Relaxed surfaces of MgCd7Te8 (F-43m)

Miller indices refer to the conventional cell with roughly a = 13.2 Å. A slab's termination, or an adsorbate's site, needn't be the most stable one. Unless it was free, the lattice is the bulk crystal's, which may come from another functional.

A (110) slab (14 Cd, 2 Mg and 16 Te atoms), relaxed in RPBE with the first 16 atoms held:
32
Lattice="9.4778 0 0 0 13.4037 0 0 0 21.5187" pbc="T T F"
Cd 4.739 0 9.59
Te 2.369 1.676 9.59
Te 7.108 1.676 9.59
Cd 0 6.71 9.59
Mg 4.739 6.702 9.59
Te 2.4 8.356 9.59
Te 7.078 8.356 9.59
Cd 0 13.396 9.59
Te 4.739 5.048 11.929
Cd 2.375 3.351 11.965
Cd 7.103 3.351 11.965
Te 0 5.026 11.959
Cd 2.364 10.053 11.954
Cd 7.114 10.053 11.954
Te 0 11.75 11.99
Te 4.739 11.728 11.959
Te 0 5.254 7.075
Te 4.739 5.278 7.128
Te 0 11.931 7.087
Te 4.739 11.943 7.077
Cd 2.369 3.901 7.807
Cd 7.109 3.901 7.807
Cd 2.375 10.573 7.794
Cd 7.103 10.573 7.794
Mg 0 0.546 13.717
Cd 4.739 0.542 13.766
Cd 0 7.231 13.764
Cd 4.739 7.238 13.754
Te 2.338 1.866 14.452
Te 7.14 1.866 14.452
Te 2.368 8.601 14.471
Te 7.11 8.601 14.471

A (110) slab (14 Cd, 2 Mg and 16 Te atoms), relaxed in RPBE with the first 16 atoms held:
32
Lattice="9.4778 0 0 0 13.4037 0 0 0 21.5187" pbc="T T F"
Te 2.338 1.866 5.817
Te 7.14 1.866 5.817
Te 2.368 8.601 5.798
Te 7.11 8.601 5.798
Cd 4.739 0.542 6.503
Cd 0 7.231 6.505
Cd 4.739 7.238 6.514
Mg 0 0.546 6.552
Cd 2.375 3.351 8.304
Cd 7.103 3.351 8.304
Te 0 5.026 8.31
Te 4.739 5.048 8.34
Cd 2.364 10.053 8.315
Cd 7.114 10.053 8.315
Te 0 11.75 8.279
Te 4.739 11.728 8.309
Te 2.371 1.638 10.666
Te 7.107 1.638 10.666
Te 2.396 8.311 10.651
Te 7.082 8.311 10.651
Cd 0 6.606 10.796
Mg 4.739 6.636 10.761
Cd 0 13.31 10.788
Cd 4.739 13.305 10.801
Cd 2.377 3.813 12.488
Cd 7.101 3.813 12.488
Cd 2.376 10.467 12.497
Cd 7.102 10.467 12.497
Te 4.739 5.206 13.198
Te 0 11.82 13.248
Te 0 5.149 13.273
Te 4.739 11.834 13.267

A (110) slab with H added as an adsorbate (14 Cd, 1 H, 2 Mg and 16 Te atoms), relaxed in RPBE with the first 16 atoms held:
33
Lattice="9.4778 0 0 0 13.4037 0 0 0 21.5187" pbc="T T F"
Te 2.338 1.866 5.817
Te 7.14 1.866 5.817
Te 2.368 8.601 5.798
Te 7.11 8.601 5.798
Cd 4.739 0.542 6.503
Cd 0 7.231 6.505
Cd 4.739 7.238 6.514
Mg 0 0.546 6.552
Cd 2.375 3.351 8.304
Cd 7.103 3.351 8.304
Te 0 5.026 8.31
Te 4.739 5.048 8.34
Cd 2.364 10.053 8.315
Cd 7.114 10.053 8.315
Te 0 11.75 8.279
Te 4.739 11.728 8.309
Cd 0 0.105 10.631
Te 2.412 1.685 10.714
Te 7.065 1.685 10.714
Mg 4.739 6.599 10.745
Te 2.403 8.289 10.657
Te 7.075 8.289 10.657
Cd 0 6.56 10.806
Cd 4.739 13.285 10.808
Cd 2.376 3.872 12.53
Cd 7.1 3.872 12.53
Cd 2.688 10.209 12.714
Cd 6.788 10.208 12.713
Te -0.001 11.442 12.834
Te 4.738 5.264 13.24
Te 9.477 5.199 13.33
Te 4.739 11.947 13.42
H 9.476 12.432 14.187

A (110) slab with H added as an adsorbate (14 Cd, 1 H, 2 Mg and 16 Te atoms), relaxed in RPBE with the first 16 atoms held:
33
Lattice="9.4778 0 0 0 13.4037 0 0 0 21.5187" pbc="T T F"
Te 0 5.254 5.825
Te 0 11.931 5.837
Te 4.739 11.943 5.827
Te 4.739 5.278 5.878
Cd 2.375 10.573 6.544
Cd 7.103 10.573 6.544
Cd 2.369 3.901 6.557
Cd 7.109 3.901 6.557
Cd 4.739 0 8.34
Te 2.369 1.676 8.34
Te 7.108 1.676 8.34
Cd 0 6.71 8.34
Mg 4.739 6.702 8.34
Te 2.4 8.356 8.34
Te 7.078 8.356 8.34
Cd 0 13.396 8.34
Te 4.754 4.958 10.611
Cd 2.397 10.112 10.675
Te 4.785 11.733 10.72
Te 9.46 11.719 10.747
Cd 2.298 3.263 10.821
Cd 7.199 3.267 10.797
Te 0.008 5.078 10.785
Cd 7.124 9.918 10.829
Cd 4.94 7.063 12.432
Mg 0.007 0.489 12.507
Cd 4.755 0.506 12.556
Te 2.315 8.191 12.972
Cd 9.068 6.71 13.222
Te 2.342 1.794 13.294
Te 7.159 1.814 13.284
Te 6.956 8.652 13.425
H 2.705 9.254 14.215

A (110) slab with H added as an adsorbate (14 Cd, 1 H, 2 Mg and 16 Te atoms), relaxed in RPBE with the first 16 atoms held:
33
Lattice="9.4778 0 0 0 13.4037 0 0 0 21.5187" pbc="T T F"
Te 2.338 1.866 5.817
Te 7.14 1.866 5.817
Te 2.368 8.601 5.798
Te 7.11 8.601 5.798
Cd 4.739 0.542 6.503
Cd 0 7.231 6.505
Cd 4.739 7.238 6.514
Mg 0 0.546 6.552
Cd 2.375 3.351 8.304
Cd 7.103 3.351 8.304
Te 0 5.026 8.31
Te 4.739 5.048 8.34
Cd 2.364 10.053 8.315
Cd 7.114 10.053 8.315
Te 0 11.75 8.279
Te 4.739 11.728 8.309
Cd 9.475 0.094 10.666
Te 2.415 1.687 10.71
Te 7.059 1.69 10.71
Mg 4.736 6.602 10.741
Te 2.412 8.294 10.662
Te 7.067 8.288 10.656
Cd 0.004 6.575 10.807
Cd 4.738 13.287 10.802
H 0.027 10.536 11.571
Cd 2.379 3.879 12.522
Cd 7.097 3.882 12.521
Cd 2.695 10.219 12.744
Cd 6.799 10.25 12.693
Te 0.007 11.507 12.941
Te 4.737 5.269 13.238
Te 0 5.198 13.328
Te 4.747 11.979 13.413

A (110) slab with H added as an adsorbate (14 Cd, 1 H, 2 Mg and 16 Te atoms), relaxed in RPBE with the first 16 atoms held:
33
Lattice="9.4778 0 0 0 13.4037 0 0 0 21.5187" pbc="T T F"
Te 0 5.254 5.825
Te 0 11.931 5.837
Te 4.739 11.943 5.827
Te 4.739 5.278 5.878
Cd 2.375 10.573 6.544
Cd 7.103 10.573 6.544
Cd 2.369 3.901 6.557
Cd 7.109 3.901 6.557
Cd 4.739 0 8.34
Te 2.369 1.676 8.34
Te 7.108 1.676 8.34
Cd 0 6.71 8.34
Mg 4.739 6.702 8.34
Te 2.4 8.356 8.34
Te 7.078 8.356 8.34
Cd 0 13.396 8.34
Te 4.751 4.969 10.619
Cd 2.416 10.107 10.699
Te 0 11.725 10.744
Te 4.802 11.735 10.722
Cd 2.293 3.272 10.821
Cd 7.163 3.255 10.794
Te 9.453 5.05 10.771
Cd 7.148 9.923 10.826
H 1.964 7.148 11.737
Cd 4.97 7.092 12.44
Mg 0.004 0.498 12.498
Cd 4.752 0.513 12.551
Te 2.325 8.192 13.003
Cd 9.076 6.669 13.239
Te 2.341 1.798 13.291
Te 7.156 1.817 13.288
Te 7.005 8.656 13.421

A (110) slab (14 Cd, 2 Mg and 16 Te atoms), relaxed in RPBE with the first 16 atoms held:
32
Lattice="9.4778 0 0 0 13.4037 0 0 0 21.5187" pbc="T T F"
Te 0 5.254 5.825
Te 0 11.931 5.837
Te 4.739 11.943 5.827
Te 4.739 5.278 5.878
Cd 2.375 10.573 6.544
Cd 7.103 10.573 6.544
Cd 2.369 3.901 6.557
Cd 7.109 3.901 6.557
Cd 4.739 0 8.34
Te 2.369 1.676 8.34
Te 7.108 1.676 8.34
Cd 0 6.71 8.34
Mg 4.739 6.702 8.34
Te 2.4 8.356 8.34
Te 7.078 8.356 8.34
Cd 0 13.396 8.34
Te 4.739 5.005 10.647
Te 0 4.993 10.693
Te 4.736 11.69 10.691
Te 9.476 11.704 10.716
Cd 2.371 3.263 10.824
Cd 7.109 3.262 10.824
Cd 2.366 9.957 10.819
Cd 7.105 9.959 10.819
Cd 4.738 0.448 12.539
Mg 9.476 0.452 12.492
Cd 4.734 7.137 12.521
Cd 9.472 7.143 12.545
Te 2.336 1.767 13.272
Te 7.139 1.767 13.273
Te 2.368 8.5 13.298
Te 7.101 8.501 13.297
